Relaxed point defects in CdO (Fm-3m)

Each is one defect in a periodic cell, named by the atoms that it adds and removes. Nearby atoms may have rearranged, and its site needn't be the most stable one. Unless it was free, the lattice is the bulk crystal's, which may come from another functional.

One interstitial Si atom (Cd27O27Si, charge +4), loosely relaxed in r2SCAN:
55
Lattice="-7.0588 0 7.0588 0 7.0588 7.0588 -7.0588 7.0588 0" pbc="T T T"
Cd -4.686 4.7 0.043
Cd -0.309 2.034 2.044
O -4.691 4.709 2.346
Cd -2.383 4.697 2.334
Cd -4.692 7.016 2.338
Cd -4.732 2.38 2.383
O -2.422 2.38 2.38
Cd -7.018 4.66 2.366
Cd -9.394 7.046 2.363
O -7.017 6.968 2.352
O -6.762 9.59 4.402
Cd -4.689 0.034 4.7
O -4.695 2.337 4.711
Cd -2.393 2.332 4.7
Cd -7.021 2.361 4.667
Cd -9.357 4.681 4.682
O -7.056 4.693 4.702
Cd -4.72 4.662 4.669
O -2.378 4.665 4.661
O -9.395 7.04 4.673
Cd -7.04 6.993 4.686
O -4.7 6.978 4.665
Cd -0.225 4.921 4.931
Cd -4.412 9.108 5.016
O -7.026 2.344 6.975
Cd -4.693 2.341 7.016
Cd -9.401 2.357 7.044
O -9.395 4.675 7.037
Cd -7.033 4.681 7.002
O -4.701 4.668 6.974
O -11.752 7.033 7.032
Cd -9.389 7.038 7.032
O -7.026 7.044 7.034
Cd -4.714 7.046 7.041
O -9.384 9.397 7.029
Cd -9.383 11.726 7.027
O -2.353 7.05 7.062
Cd -7.052 9.39 7.103
O -4.73 9.438 7.134
O -7.013 11.718 7.084
Cd -4.382 5.027 9.089
O -9.387 7.034 9.394
Cd -7.051 7.089 9.391
O -4.735 7.138 9.437
Cd -9.373 9.397 9.394
O -7.065 9.394 9.405
O -9.323 11.721 9.405
O -11.92 9.566 9.54
O -6.766 4.427 9.556
Si -12.863 10.525 10.492
O -11.917 11.482 11.449
Cd -9.387 7.028 11.733
O -7.022 7.077 11.721
O -9.339 9.399 11.724
Cd -14.085 14.085 14.088

One interstitial Si atom (Cd27O27Si), loosely relaxed in r2SCAN:
55
Lattice="-7.0588 0 7.0588 0 7.0588 7.0588 -7.0588 7.0588 0" pbc="T T T"
Cd -4.679 4.701 0.042
O -4.658 4.726 2.341
Cd -4.729 2.398 2.393
O -2.46 2.372 2.371
Cd -6.98 4.655 2.392
O -7.009 6.938 2.369
Cd -9.355 7.084 2.412
Cd -7.375 9.088 2.362
Cd -4.692 4.675 4.613
O -2.322 4.663 4.604
O -4.701 7.044 4.61
O -4.716 2.315 4.717
O -7.049 4.656 4.717
O -9.469 6.961 4.705
Cd -2.345 7.019 4.701
Cd -7.077 6.993 4.76
Cd -9.441 9.35 4.764
Cd -4.743 9.247 4.91
Cd -7.182 11.677 4.914
O -7.151 9.275 5.07
O -4.619 4.725 6.817
O -7.095 2.277 7.032
Cd -4.73 2.344 6.984
Cd -7.023 4.638 6.977
O -9.413 4.672 7.04
O -11.754 7.019 7.037
Cd -4.741 7.112 6.968
Cd -9.317 11.687 6.957
Cd -9.386 7.041 7.067
O -7.035 6.968 7.1
O -2.386 6.984 7.124
O -9.458 9.393 7.108
Cd -2.365 9.374 7.057
O -4.689 9.451 7.126
O -6.993 11.745 7.13
Cd -7.054 14.069 7.054
Cd -7.091 9.336 7.239
Cd -4.15 5.203 8.908
O -6.45 4.876 9.146
O -11.578 9.905 9.196
Cd -9.388 4.699 9.372
O -9.388 7.041 9.408
Cd -11.736 7.061 9.372
Cd -7.032 7.053 9.453
O -4.679 7.219 9.47
Cd -9.371 9.398 9.455
O -7.055 9.375 9.495
O -9.216 11.742 9.489
Si -12.834 10.67 9.947
O -12.071 11.42 11.247
O -7.053 6.936 11.782
Cd -4.732 7.038 11.765
Cd -7.076 9.35 11.791
O -9.485 9.373 11.787
Cd -9.386 11.699 11.772
